Relaxed structures from a DFT study of F on Si's site at the stacking fault on (110) in MoSi2 (I4/mmm)

They can include metastable forms and reference structures, such as a clean host or a free molecule. Learned potentials proposed many of the starting structures, and made any amorphous part.

A guest at one site (FMo44Si87), relaxed in r2SCAN:
132
Lattice="9.035 0 0 4.4965 7.8366 0 -2.2587 0 24.8242" pbc="T T T"
Si 1.104 0.64 1.18
Si 5.622 0.64 1.183
Mo 3.372 1.954 1.175
Mo 7.89 1.953 1.175
Si 5.64 3.267 1.18
Si 10.157 3.267 1.182
Si 3.352 4.559 1.183
Si 7.87 4.559 1.182
Mo 5.62 5.872 1.176
Mo 10.137 5.872 1.175
Si 7.888 7.185 1.181
Si 12.404 7.184 1.179
Si 2.256 1.306 3.441
Si 6.772 1.305 3.449
Si 4.485 2.598 3.446
Si 9.003 2.598 3.449
Mo 2.234 3.912 3.44
Mo 6.753 3.91 3.436
Si 4.502 5.223 3.449
Si 9.019 5.223 3.449
Si 6.734 6.515 3.448
Si 11.249 6.514 3.449
Mo 4.481 7.828 3.434
Mo 9.001 7.827 3.439
Si 1.094 0.631 5.682
Si 5.613 0.637 5.713
Mo 3.374 1.95 5.692
Mo 7.882 1.957 5.698
Si 5.639 3.265 5.718
Si 10.152 3.262 5.722
Si 3.346 4.551 5.719
Si 7.862 4.552 5.711
Mo 5.619 5.858 5.693
Mo 10.126 5.865 5.709
Si 7.882 7.179 5.723
Si 12.387 7.173 5.717
Si 2.211 1.271 7.902
Mo 4.432 7.794 7.854
Mo 4.492 0.004 7.994
Si 6.777 1.304 7.977
Si 4.468 2.587 7.987
Si 9.015 2.572 8.002
Mo 2.24 3.888 7.983
Mo 6.756 3.906 7.963
Si 4.507 5.224 7.982
Si 9.026 5.215 7.979
Si 6.71 6.533 8.006
Si 11.264 6.519 7.984
F 1.703 0.921 9.678
Si 5.684 0.634 10.227
Mo 7.861 1.992 10.228
Si 5.639 3.285 10.23
Si 7.914 4.547 10.234
Si 3.407 4.553 10.218
Mo 5.646 5.796 10.245
Mo 10.165 5.874 10.223
Si 7.912 7.119 10.237
Si 3.463 7.232 10.207
Mo 3.405 1.978 10.284
Si 1.083 3.286 10.273
Si 5.617 7.273 12.307
Si 3.377 0.633 12.424
Si 7.967 0.653 12.402
Mo 5.644 1.959 12.44
Si 3.359 3.291 12.445
Mo 3.376 5.876 12.435
Si 10.137 7.199 12.435
Mo 1.123 2.005 12.505
Si 7.89 3.281 12.451
Si 5.67 4.571 12.454
Si 10.178 4.574 12.451
Mo 7.916 5.87 12.461
Si 4.502 6.541 14.644
Mo 2.263 0.004 14.682
Mo 6.782 0.01 14.681
Si 0.01 1.316 14.681
Si 4.528 1.315 14.673
Si 2.237 2.618 14.687
Si 6.757 2.61 14.684
Mo 4.514 3.926 14.682
Mo 9.028 3.93 14.703
Si 2.27 5.243 14.683
Si 6.782 5.236 14.686
Si 9.009 6.535 14.686
Si -1.143 0.649 16.94
Si 3.372 0.65 16.938
Mo 5.641 1.964 16.948
Si 3.395 3.278 16.944
Si 7.911 3.278 16.946
Si 1.106 4.57 16.948
Si 5.621 4.57 16.944
Mo 3.375 5.883 16.946
Si 5.64 7.196 16.939
Si 10.161 7.197 16.942
Mo 1.126 1.963 16.951
Mo 7.89 5.885 16.953
Mo 2.256 0.002 19.212
Mo 6.774 0.002 19.21
Si 0.007 1.315 19.208
Si 4.524 1.315 19.207
Si 2.238 2.607 19.209
Si 6.754 2.607 19.209
Mo 4.506 3.92 19.211
Mo 9.023 3.92 19.211
Si 2.257 5.235 19.206
Si 6.773 5.234 19.209
Si 4.486 6.526 19.208
Si 9.003 6.526 19.209
Si -1.148 0.646 21.474
Si 3.369 0.645 21.474
Mo 1.119 1.959 21.474
Mo 5.637 1.959 21.474
Si 3.387 3.272 21.474
Si 7.904 3.272 21.474
Si 1.1 4.564 21.474
Si 5.617 4.564 21.474
Mo 3.368 5.877 21.474
Mo 7.885 5.877 21.474
Si 5.635 7.19 21.473
Si 10.153 7.19 21.473
Si 0.001 1.31 23.739
Si 4.519 1.31 23.74
Si 2.231 2.602 23.739
Si 6.749 2.602 23.74
Mo 4.499 3.915 23.737
Mo 9.017 3.915 23.737
Si 2.249 5.229 23.74
Si 6.767 5.229 23.74
Si 4.479 6.52 23.74
Si 8.997 6.52 23.74
Mo 6.747 7.834 23.737
Mo 11.265 7.833 23.737

A guest at one site (FMo44Si87), relaxed in r2SCAN:
132
Lattice="9.035 0 0 4.4965 7.8366 0 -2.2587 0 24.8242" pbc="T T T"
Si 1.11 0.65 1.18
Si 5.628 0.65 1.182
Mo 3.379 1.964 1.172
Mo 7.896 1.964 1.174
Si 5.648 3.278 1.177
Si 10.165 3.278 1.18
Si 3.359 4.569 1.182
Si 7.877 4.569 1.18
Mo 5.627 5.882 1.174
Mo 10.144 5.882 1.174
Si 7.895 7.195 1.18
Si 12.412 7.195 1.178
Mo -0.009 0.009 3.434
Mo 4.511 0.009 3.441
Si 2.263 1.324 3.441
Si 6.78 1.322 3.449
Si 4.493 2.616 3.436
Si 9.007 2.615 3.446
Mo 2.242 3.928 3.44
Mo 6.76 3.928 3.436
Si 6.739 6.531 3.448
Si 11.256 6.532 3.45
Si 4.51 5.243 3.451
Si 9.027 5.241 3.451
Si 1.099 0.655 5.68
Si 5.618 0.657 5.71
Mo 3.373 1.975 5.696
Mo 7.888 1.977 5.702
Si 5.644 3.29 5.711
Si 10.155 3.285 5.72
Si 3.352 4.577 5.714
Si 7.861 4.573 5.715
Mo 5.623 5.889 5.701
Mo 10.134 5.884 5.715
Si 7.886 7.198 5.725
Si 12.406 7.204 5.732
Mo -0.04 0.006 7.898
Si 2.256 1.322 7.868
Mo 4.495 0.02 7.983
Si 6.773 1.329 7.969
Si 4.485 2.62 7.994
Si 9.009 2.585 8.011
Mo 2.236 3.921 7.998
Mo 6.753 3.936 7.955
Si 9.013 5.244 7.969
Si 4.514 5.258 7.982
Si 6.703 6.581 8.042
Si 11.262 6.551 7.982
Si 5.652 0.67 10.214
Mo 7.83 2.026 10.24
Si 5.64 3.29 10.223
Si 1.029 3.364 10.202
Si 3.41 4.563 10.21
Si 7.879 4.584 10.224
Mo 10.146 5.903 10.222
Si 7.9 7.147 10.236
Si 3.433 7.245 10.199
Mo 3.374 1.95 10.271
Mo 5.635 5.82 10.265
F 1.482 0.955 10.397
Mo 1.135 1.933 12.329
Si 7.926 0.625 12.387
Si 3.384 3.274 12.43
Si 7.858 3.282 12.435
Si 5.664 4.545 12.444
Si 10.178 4.554 12.433
Mo 3.363 5.854 12.433
Si 10.146 7.182 12.426
Si 3.461 0.598 12.452
Mo 5.637 1.95 12.455
Mo 7.915 5.859 12.474
Si 5.611 7.129 12.459
Si 0.034 1.299 14.642
Si 4.542 1.292 14.684
Si 2.241 2.576 14.651
Si 6.767 2.588 14.68
Mo 4.508 3.897 14.675
Mo 9.037 3.891 14.657
Si 2.272 5.215 14.681
Si 6.782 5.207 14.688
Si 4.492 6.506 14.674
Si 9.024 6.51 14.685
Mo 6.766 7.816 14.667
Mo 11.292 7.826 14.67
Si -1.135 0.633 16.935
Si 3.378 0.632 16.942
Mo 1.132 1.946 16.935
Mo 5.65 1.947 16.937
Si 3.399 3.26 16.939
Si 7.922 3.259 16.939
Si 1.113 4.547 16.942
Si 5.624 4.549 16.945
Mo 3.378 5.865 16.939
Mo 7.9 5.863 16.934
Si 5.648 7.18 16.939
Si 10.171 7.181 16.942
Si 0.015 1.306 19.203
Si 4.533 1.305 19.206
Si 2.242 2.595 19.203
Si 6.761 2.596 19.206
Mo 4.511 3.909 19.203
Mo 9.028 3.911 19.202
Si 2.263 5.224 19.206
Si 6.781 5.223 19.207
Si 4.491 6.515 19.206
Si 9.009 6.514 19.206
Mo 6.761 7.827 19.203
Mo 11.279 7.829 19.203
Si -1.142 0.642 21.471
Si 3.375 0.641 21.472
Mo 1.126 1.955 21.468
Mo 5.644 1.955 21.468
Si 3.394 3.269 21.471
Si 7.912 3.268 21.472
Si 1.106 4.56 21.472
Si 5.623 4.56 21.471
Mo 3.374 5.873 21.468
Mo 7.892 5.873 21.468
Si 5.642 7.187 21.472
Si 10.16 7.187 21.471
Mo 2.258 0 23.733
Mo 6.775 0 23.733
Si 0.008 1.314 23.737
Si 4.526 1.314 23.738
Si 2.238 2.605 23.737
Si 6.755 2.605 23.738
Mo 4.506 3.918 23.733
Mo 9.023 3.918 23.733
Si 2.257 5.232 23.738
Si 6.774 5.232 23.738
Si 4.486 6.523 23.738
Si 9.003 6.523 23.738

A guest at one site (FMo44Si87), relaxed in r2SCAN:
132
Lattice="9.035 0 0 4.4965 7.8366 0 -2.2587 0 24.8242" pbc="T T T"
Si 1.114 0.643 1.186
Si 5.633 0.644 1.183
Mo 3.381 1.956 1.171
Mo 7.901 1.957 1.174
Si 5.651 3.271 1.178
Si 10.167 3.27 1.187
Si 3.363 4.563 1.184
Si 7.883 4.563 1.176
Mo 5.631 5.876 1.173
Mo 10.149 5.876 1.171
Si 7.898 7.189 1.186
Si 12.415 7.188 1.186
Si 4.491 2.598 3.419
Si 9.013 2.602 3.449
Mo 2.241 3.923 3.434
Mo 6.767 3.917 3.429
Si 6.745 6.52 3.447
Mo 4.489 7.83 3.441
Mo 9.017 7.824 3.436
Si 2.262 1.308 3.468
Si 6.78 1.304 3.458
Si 4.508 5.228 3.457
Si 9.034 5.229 3.453
Si 11.259 6.517 3.451
Mo 3.345 1.935 5.624
Si 5.645 3.268 5.626
Si 1.121 0.647 5.724
Mo 7.885 1.958 5.709
Si 10.176 3.267 5.717
Si 7.878 4.557 5.733
Mo 5.626 5.859 5.708
Mo 10.156 5.873 5.698
Si 7.899 7.192 5.714
Si 12.412 7.186 5.705
Si 5.602 0.679 5.753
Si 3.377 4.519 5.754
F 4.918 2.872 7.862
Mo 0.022 0.015 7.978
Si 2.353 1.345 7.968
Si 6.83 1.253 7.969
Si 9.012 2.629 7.969
Mo 6.782 3.921 7.981
Mo 2.203 3.958 8.005
Si 9.028 5.228 7.968
Si 4.49 5.309 7.969
Si 6.766 6.508 7.972
Si 11.258 6.52 7.969
Mo 9.023 7.752 7.971
Si 1.157 0.646 10.202
Si 5.627 0.696 10.165
Mo 7.887 1.956 10.233
Si 1.091 3.279 10.221
Si 3.434 4.529 10.158
Si 7.907 4.571 10.181
Mo 5.626 5.879 10.225
Mo 10.152 5.882 10.239
Si 3.337 7.197 10.214
Si 7.867 7.199 10.203
Mo 3.365 1.955 10.289
Si 5.61 3.265 10.286
Si 3.409 0.636 12.43
Si 7.921 0.645 12.429
Mo 1.117 1.96 12.437
Si 3.355 3.29 12.424
Si 7.879 3.281 12.421
Si 5.656 4.566 12.44
Si 10.17 4.566 12.426
Mo 3.369 5.878 12.428
Mo 7.888 5.875 12.435
Si 5.604 7.196 12.422
Si 10.128 7.206 12.411
Mo 5.647 1.953 12.457
Mo 2.259 0.003 14.67
Si 0.01 1.315 14.677
Si 4.528 1.312 14.681
Si 2.236 2.608 14.676
Si 6.755 2.61 14.68
Mo 4.506 3.922 14.675
Mo 9.026 3.921 14.676
Si 2.26 5.233 14.675
Si 6.78 5.232 14.68
Si 4.483 6.527 14.673
Si 9.004 6.526 14.672
Mo 11.275 7.835 14.677
Si -1.146 0.645 16.941
Si 3.371 0.645 16.941
Mo 1.124 1.959 16.94
Mo 5.641 1.961 16.942
Si 3.393 3.274 16.943
Si 7.911 3.275 16.943
Si 1.102 4.564 16.941
Si 5.62 4.564 16.942
Mo 3.373 5.878 16.941
Mo 7.889 5.88 16.94
Si 5.641 7.193 16.942
Si 10.159 7.193 16.941
Mo 2.258 0 19.206
Mo 6.775 0 19.205
Si 0.009 1.314 19.207
Si 4.526 1.313 19.208
Si 2.238 2.604 19.208
Si 6.755 2.604 19.209
Mo 4.506 3.918 19.206
Mo 9.024 3.918 19.205
Si 2.258 5.232 19.208
Si 6.775 5.232 19.208
Si 4.486 6.523 19.208
Si 9.004 6.523 19.208
Si -1.145 0.645 21.474
Si 3.373 0.645 21.474
Mo 1.123 1.958 21.469
Mo 5.641 1.958 21.469
Si 3.391 3.272 21.473
Si 7.909 3.272 21.474
Si 1.104 4.563 21.474
Si 5.621 4.563 21.474
Mo 3.372 5.876 21.469
Mo 7.889 5.876 21.47
Si 5.64 7.19 21.474
Si 10.157 7.19 21.474
Si 0.007 1.311 23.739
Si 4.526 1.312 23.741
Si 2.238 2.603 23.74
Si 6.756 2.603 23.743
Mo 4.507 3.917 23.732
Mo 9.024 3.916 23.733
Si 2.256 5.23 23.74
Si 6.775 5.231 23.739
Si 4.486 6.522 23.743
Si 9.004 6.522 23.741
Mo 6.754 7.835 23.733
Mo 11.271 7.835 23.733

A guest at one site (FMo44Si87), relaxed in r2SCAN:
132
Lattice="9.035 0 0 4.4965 7.8366 0 -2.2587 0 24.8242" pbc="T T T"
Si 1.109 0.642 1.155
Si 5.631 0.645 1.183
Mo 3.384 1.96 1.164
Mo 7.894 1.968 1.168
Si 5.651 3.273 1.189
Si 10.16 3.272 1.194
Si 3.362 4.564 1.183
Si 7.877 4.562 1.187
Mo 5.635 5.868 1.168
Mo 10.141 5.873 1.173
Si 7.894 7.184 1.194
Si 12.412 7.188 1.204
Mo 4.506 0.001 3.441
Si 2.266 1.313 3.361
Si 6.79 1.311 3.447
Mo 2.243 3.907 3.441
Mo 6.771 3.921 3.434
Si 4.516 5.236 3.448
Si 9.028 5.228 3.44
Mo 4.46 7.816 3.359
Si 4.498 2.604 3.473
Si 9.035 2.56 3.492
Si 11.272 6.529 3.46
Si 6.716 6.563 3.492
Si 5.632 0.672 5.706
F 1.536 0.897 5.702
Mo 3.397 1.968 5.713
Mo 7.857 2.001 5.714
Si 5.651 3.271 5.706
Si 10.145 3.347 5.707
Si 3.385 4.55 5.707
Si 7.875 4.561 5.704
Mo 5.645 5.817 5.715
Mo 10.173 5.892 5.713
Si 7.95 7.134 5.706
Si 12.494 7.234 5.705
Si 4.494 2.606 7.939
Si 9.033 2.56 7.924
Si 6.721 6.558 7.922
Si 2.264 1.306 8.042
Si 6.792 1.306 7.96
Mo 2.242 3.905 7.989
Mo 6.772 3.921 7.999
Si 4.517 5.231 7.964
Si 9.031 5.225 7.969
Si 11.265 6.526 7.954
Mo 8.999 7.834 7.985
Mo 4.455 7.806 8.079
Si 1.144 0.636 10.241
Si 5.659 0.644 10.213
Mo 3.387 1.961 10.241
Mo 7.894 1.964 10.235
Si 1.09 3.268 10.198
Si 5.615 3.27 10.204
Si 3.395 4.561 10.214
Si 7.911 4.56 10.213
Mo 5.639 5.87 10.233
Mo 10.14 5.874 10.229
Si 3.333 7.192 10.196
Si 7.861 7.183 10.198
Si 3.406 0.637 12.427
Si 7.919 0.64 12.421
Mo 1.123 1.96 12.435
Mo 5.64 1.957 12.438
Si 3.359 3.277 12.432
Si 7.876 3.274 12.428
Si 5.654 4.555 12.424
Si 10.17 4.559 12.425
Mo 3.372 5.879 12.431
Mo 7.889 5.875 12.435
Si 5.607 7.189 12.433
Si 10.123 7.192 12.428
Si 0.011 1.31 14.677
Si 4.528 1.311 14.679
Si 2.235 2.605 14.681
Si 6.752 2.606 14.679
Mo 4.505 3.919 14.671
Mo 9.024 3.918 14.672
Si 2.258 5.23 14.678
Si 6.777 5.229 14.679
Si 4.482 6.524 14.68
Si 9.001 6.524 14.68
Mo 6.754 7.835 14.672
Mo 11.272 7.836 14.673
Si -1.147 0.644 16.944
Si 3.371 0.644 16.944
Mo 1.123 1.958 16.938
Mo 5.64 1.959 16.938
Si 3.393 3.273 16.945
Si 7.911 3.273 16.944
Si 1.101 4.562 16.944
Si 5.619 4.562 16.944
Mo 3.371 5.876 16.939
Mo 7.889 5.877 16.938
Si 5.641 7.191 16.944
Si 10.159 7.192 16.943
Mo 2.258 0 19.203
Mo 6.775 0 19.203
Si 0.009 1.313 19.209
Si 4.527 1.313 19.21
Si 2.238 2.604 19.21
Si 6.755 2.604 19.21
Mo 4.506 3.918 19.203
Mo 9.024 3.918 19.203
Si 2.257 5.232 19.21
Si 6.775 5.232 19.21
Si 4.486 6.522 19.21
Si 9.003 6.522 19.21
Si -1.144 0.646 21.476
Si 3.374 0.645 21.478
Mo 1.124 1.959 21.466
Mo 5.642 1.959 21.467
Si 3.393 3.273 21.474
Si 7.909 3.273 21.476
Si 1.104 4.565 21.478
Si 5.622 4.564 21.477
Mo 3.372 5.878 21.467
Mo 7.889 5.877 21.467
Si 5.64 7.191 21.476
Si 10.156 7.19 21.474
Mo 2.26 0.001 23.731
Si 0.01 1.314 23.738
Si 4.527 1.313 23.747
Si 2.242 2.607 23.735
Si 6.758 2.606 23.743
Mo 4.508 3.919 23.729
Mo 9.025 3.919 23.731
Si 2.257 5.232 23.747
Si 6.774 5.231 23.746
Si 4.489 6.524 23.743
Si 9.004 6.523 23.745
Mo 11.271 7.836 23.728

A guest at one site (FMo44Si87), relaxed in r2SCAN:
132
Lattice="9.035 0 0 4.4965 7.8366 0 -2.2587 0 24.8242" pbc="T T T"
Si 5.631 0.673 1.176
F 1.532 0.887 1.173
Mo 3.393 1.965 1.178
Mo 7.853 2.004 1.178
Si 5.648 3.27 1.176
Si 10.14 3.346 1.176
Si 3.387 4.549 1.176
Si 7.876 4.561 1.176
Mo 5.646 5.814 1.179
Mo 10.173 5.891 1.178
Si 7.949 7.13 1.176
Si 12.484 7.23 1.176
Si 6.789 1.312 3.434
Si 4.497 2.604 3.407
Si 9.034 2.562 3.392
Mo 2.242 3.908 3.449
Si 4.517 5.235 3.434
Si 9.028 5.228 3.442
Si 11.272 6.528 3.425
Si 6.718 6.561 3.392
Mo 9.002 7.836 3.449
Si 2.267 1.313 3.52
Mo 6.77 3.921 3.46
Mo 4.463 7.817 3.527
Si 1.107 0.641 5.726
Si 5.629 0.643 5.698
Mo 3.384 1.959 5.727
Mo 7.894 1.965 5.722
Si 5.652 3.273 5.692
Si 10.161 3.272 5.687
Si 3.36 4.562 5.698
Si 7.876 4.561 5.695
Mo 5.634 5.868 5.723
Mo 10.141 5.873 5.717
Si 7.896 7.184 5.687
Si 12.412 7.188 5.681
Mo 4.518 0 7.986
Si 2.272 1.312 7.966
Si 6.787 1.311 7.959
Si 4.497 2.608 7.97
Si 9.014 2.608 7.962
Mo 2.249 3.918 7.986
Mo 6.767 3.918 7.988
Si 4.518 5.229 7.959
Si 9.036 5.229 7.96
Si 6.745 6.525 7.962
Si 11.26 6.524 7.961
Mo 4.494 7.835 7.989
Si 1.147 0.645 10.214
Si 5.664 0.645 10.211
Mo 3.383 1.959 10.226
Mo 7.9 1.958 10.223
Si 1.101 3.272 10.214
Si 5.618 3.273 10.216
Si 3.395 4.564 10.212
Si 7.914 4.564 10.212
Mo 5.63 5.877 10.223
Mo 10.148 5.877 10.225
Si 3.346 7.19 10.215
Si 7.867 7.19 10.214
Si 3.405 0.644 12.432
Si 7.923 0.644 12.43
Mo 1.123 1.958 12.429
Mo 5.642 1.959 12.429
Si 3.36 3.274 12.431
Si 7.878 3.273 12.43
Si 5.653 4.563 12.431
Si 10.17 4.562 12.431
Mo 3.372 5.877 12.429
Mo 7.889 5.876 12.429
Si 5.608 7.191 12.43
Si 10.125 7.192 12.43
Mo 2.259 0 14.667
Mo 6.776 -0.001 14.667
Si 0.012 1.311 14.682
Si 4.529 1.311 14.683
Si 2.236 2.606 14.682
Si 6.753 2.606 14.682
Mo 4.506 3.918 14.667
Mo 9.024 3.918 14.667
Si 2.259 5.229 14.682
Si 6.778 5.229 14.683
Si 4.484 6.525 14.682
Si 9.001 6.524 14.682
Si -1.146 0.644 16.947
Si 3.372 0.644 16.949
Mo 1.124 1.959 16.932
Mo 5.641 1.959 16.934
Si 3.394 3.274 16.945
Si 7.911 3.273 16.947
Si 1.102 4.563 16.949
Si 5.62 4.563 16.948
Mo 3.372 5.877 16.934
Mo 7.889 5.877 16.933
Si 5.642 7.191 16.947
Si 10.158 7.191 16.945
Mo 2.259 0 19.198
Si 0.011 1.314 19.209
Si 4.526 1.313 19.216
Si 2.241 2.606 19.205
Si 6.757 2.605 19.213
Mo 4.508 3.919 19.197
Mo 9.025 3.918 19.198
Si 2.257 5.232 19.216
Si 6.774 5.231 19.216
Si 4.488 6.523 19.213
Si 9.003 6.522 19.215
Mo 11.271 7.835 19.195
Si -1.151 0.642 21.449
Si 3.372 0.645 21.477
Mo 1.125 1.96 21.455
Mo 5.635 1.966 21.458
Si 3.392 3.272 21.484
Si 7.901 3.272 21.488
Si 1.103 4.564 21.477
Si 5.618 4.562 21.482
Mo 3.375 5.868 21.458
Mo 7.882 5.873 21.464
Si 5.635 7.184 21.488
Si 10.153 7.188 21.497
Mo 2.246 0 23.731
Si 0.007 1.313 23.655
Si 4.53 1.312 23.743
Mo 4.511 3.921 23.722
Mo 9.018 3.907 23.731
Si 2.258 5.235 23.743
Si 6.769 5.228 23.734
Mo 11.238 7.817 23.654
Si 2.238 2.605 23.769
Si 6.774 2.562 23.785
Si 9.013 6.528 23.752
Si 4.459 6.56 23.785

A guest at one site (FMo44Si87), relaxed in r2SCAN:
132
Lattice="9.035 0 0 4.4965 7.8366 0 -2.2587 0 24.8242" pbc="T T T"
Si 5.605 0.682 1.127
Si 3.382 4.521 1.127
Si 7.881 4.563 1.143
Si 1.124 0.65 1.16
Mo 7.888 1.958 1.182
Si 10.172 3.27 1.169
Mo 5.625 5.866 1.183
Mo 10.153 5.88 1.193
Si 7.9 7.194 1.169
Si 12.411 7.187 1.178
Mo 3.35 1.939 1.259
Si 5.65 3.271 1.257
Si 2.264 1.31 3.416
Si 6.781 1.306 3.424
Si 9.014 2.603 3.435
Si 4.508 5.23 3.424
Si 9.034 5.231 3.428
Si 6.744 6.521 3.435
Si 11.259 6.52 3.43
Mo 4.49 7.832 3.449
Si 4.491 2.6 3.462
Mo 2.242 3.924 3.456
Mo 6.767 3.918 3.459
Mo 9.017 7.827 3.456
Si 1.113 0.644 5.697
Si 5.633 0.644 5.699
Mo 3.382 1.958 5.72
Mo 7.902 1.959 5.717
Si 5.654 3.274 5.703
Si 10.17 3.272 5.695
Si 3.363 4.563 5.699
Si 7.882 4.564 5.706
Mo 5.632 5.877 5.717
Mo 10.15 5.877 5.718
Si 7.9 7.191 5.695
Si 12.418 7.191 5.696
Mo 4.517 -0.001 7.983
Si 2.269 1.31 7.966
Si 6.788 1.311 7.964
Si 4.495 2.606 7.964
Si 9.013 2.606 7.962
Mo 2.248 3.917 7.983
Mo 6.766 3.918 7.985
Si 4.519 5.229 7.964
Si 9.037 5.23 7.966
Si 6.743 6.525 7.963
Si 11.262 6.525 7.963
Mo 4.496 7.835 7.984
Si 1.146 0.645 10.216
Si 5.664 0.644 10.215
Mo 3.382 1.958 10.221
Mo 7.9 1.959 10.222
Si 1.1 3.272 10.215
Si 5.619 3.272 10.216
Si 3.395 4.563 10.215
Si 7.912 4.563 10.216
Mo 5.631 5.877 10.222
Mo 10.148 5.877 10.221
Si 3.35 7.191 10.215
Si 7.866 7.191 10.215
Si 3.405 0.644 12.432
Si 7.922 0.644 12.432
Mo 1.124 1.959 12.427
Mo 5.641 1.958 12.426
Si 3.36 3.272 12.432
Si 7.877 3.272 12.433
Si 5.653 4.563 12.432
Si 10.171 4.563 12.432
Mo 3.372 5.876 12.426
Mo 7.89 5.877 12.427
Si 5.607 7.191 12.433
Si 10.126 7.191 12.432
Mo 2.258 0 14.664
Mo 6.776 -0.001 14.664
Si 0.01 1.31 14.682
Si 4.529 1.311 14.683
Si 2.236 2.607 14.683
Si 6.754 2.606 14.685
Mo 4.507 3.918 14.663
Mo 9.024 3.918 14.664
Si 2.26 5.23 14.683
Si 6.778 5.23 14.682
Si 4.484 6.525 14.685
Si 9.002 6.525 14.685
Si 3.373 0.645 16.949
Mo 1.122 1.958 16.928
Mo 5.642 1.959 16.931
Si 3.395 3.274 16.945
Si 1.104 4.564 16.949
Si 5.622 4.564 16.942
Mo 3.373 5.877 16.931
Mo 7.891 5.878 16.93
Si -1.147 0.644 16.951
Si 7.91 3.273 16.953
Si 5.641 7.191 16.952
Si 10.158 7.191 16.952
Si 0.004 1.31 19.231
Si 4.522 1.306 19.224
Si 2.232 2.601 19.186
Si 6.754 2.604 19.213
Mo 4.508 3.919 19.189
Mo 9.018 3.924 19.192
Si 2.249 5.231 19.224
Si 6.775 5.231 19.219
Si 4.485 6.522 19.213
Si 9 6.52 19.218
Mo 6.757 7.827 19.192
Mo 11.265 7.832 19.198
Mo 1.091 1.939 21.389
Si 3.391 3.272 21.391
Si -1.135 0.651 21.488
Si 3.346 0.683 21.521
Mo 5.629 1.958 21.466
Si 7.913 3.271 21.479
Si 1.123 4.521 21.521
Si 5.622 4.563 21.505
Mo 3.366 5.866 21.465
Mo 7.894 5.88 21.455
Si 5.641 7.194 21.479
Si 10.152 7.187 21.47
Mo 6.8 0.013 23.736
Si 4.577 1.252 23.736
Si 0.077 1.352 23.736
Si 6.755 2.632 23.736
F 2.656 2.846 23.736
Mo 4.518 3.924 23.736
Mo 8.977 3.962 23.736
Si 6.772 5.229 23.736
Si 2.23 5.305 23.736
Si 4.511 6.507 23.736
Si 9 6.52 23.736
Mo 6.77 7.773 23.736
